Relaxed structures: I41md TaAs(103) on R-3m Sb2Te3(0001)

5 cells of TaAs(103) on 8 of Sb2Te3(0001), with [35-1] along [41-50]; the film is strained by −0.3% and −4.8% in the plane and +1.6% along its normal. The learned potential PET-MAD placed the film on the substrate, for up to three pairs of terminations. DFT then relaxed up to 6 Å on each side of the interface, with the rest of the substrate held and the rest of the film rigid, and the same atoms of each slab alone.

The strained slab of I41md TaAs(103) alone (50 As and 50 Ta atoms), relaxed in r2SCAN+rVV10:
100
Lattice="-2.141 11.1251 0 -10.7052 -3.7084 0 0 0 25.6" pbc="T T F"
As -9.886 -3.191 6.758
As -8.173 -0.224 6.758
As -6.46 2.742 6.758
As -4.748 5.709 6.758
As -3.035 8.676 6.758
As -3.7 -0.829 7.482
As -10.98 1.396 7.482
As -1.987 2.138 7.481
As -9.267 4.363 7.482
As -7.554 7.329 7.482
Ta -7.62 -2.522 7.737
Ta -5.907 0.445 7.737
Ta -4.194 3.412 7.737
Ta -11.474 5.637 7.737
Ta -2.481 6.379 7.737
Ta -10.253 -1.002 8.267
Ta -1.26 -0.26 8.267
Ta -8.54 1.965 8.267
Ta -6.827 4.932 8.267
Ta -5.114 7.898 8.267
As -6.343 -1.281 9.559
As -4.63 1.685 9.558
As -11.909 3.91 9.559
As -2.917 4.652 9.558
As -10.197 6.877 9.558
As -10.768 -2.682 10.191
Ta -3.95 -0.685 10.154
As -9.055 0.285 10.191
Ta -11.229 1.54 10.154
Ta -2.237 2.282 10.154
As -7.343 3.252 10.191
Ta -9.516 4.507 10.154
As -5.63 6.218 10.191
Ta -7.804 7.474 10.154
As -3.917 9.185 10.191
Ta -8.369 -2.089 10.901
Ta -6.657 0.878 10.901
Ta -4.944 3.844 10.901
Ta -12.223 6.069 10.901
Ta -3.231 6.811 10.901
As -2.754 0.602 12.099
As -10.034 2.827 12.099
As -1.041 3.568 12.099
As -8.321 5.793 12.099
As -6.608 8.76 12.099
As -7.156 -0.814 12.825
Ta -9.351 0.461 12.794
Ta -0.359 1.202 12.794
As -5.443 2.152 12.825
Ta -7.638 3.428 12.794
As -3.73 5.119 12.825
Ta -5.925 6.394 12.794
As -11.009 7.344 12.825
As -2.017 8.086 12.825
Ta -4.213 9.361 12.794
Ta -4.757 -0.215 13.511
Ta -3.044 2.752 13.511
Ta -10.324 4.977 13.511
Ta -1.331 5.718 13.511
Ta -8.611 7.943 13.511
As -9.885 -1.211 14.763
As -8.172 1.756 14.763
As -6.459 4.723 14.763
As -4.746 7.69 14.763
As -3.034 10.656 14.763
Ta -7.427 -0.653 15.404
As -3.471 1.019 15.385
Ta -5.714 2.314 15.404
As -10.751 3.244 15.385
As -1.759 3.985 15.385
Ta -4.002 5.28 15.404
As -9.038 6.21 15.385
Ta -11.281 7.505 15.404
Ta -2.289 8.247 15.404
As -7.325 9.177 15.385
Ta -10.066 0.871 16.437
Ta -1.074 1.612 16.437
Ta -8.353 3.837 16.437
Ta -6.64 6.804 16.437
Ta -4.927 9.771 16.437
As -7.812 -2.406 17.299
As -6.099 0.56 17.299
As -4.387 3.527 17.299
As -11.666 5.752 17.299
As -2.674 6.494 17.299
Ta -5.446 -1.796 17.841
Ta -3.734 1.171 17.841
Ta -11.013 3.396 17.841
Ta -2.021 4.137 17.841
Ta -9.3 6.362 17.841
Ta -10.013 -3.112 18.257
Ta -8.3 -0.145 18.257
Ta -6.587 2.822 18.257
Ta -4.875 5.788 18.257
Ta -3.162 8.755 18.257
As -10.732 -0.718 18.72
As -1.74 0.024 18.72
As -9.019 2.249 18.72
As -7.307 5.215 18.72
As -5.594 8.182 18.72
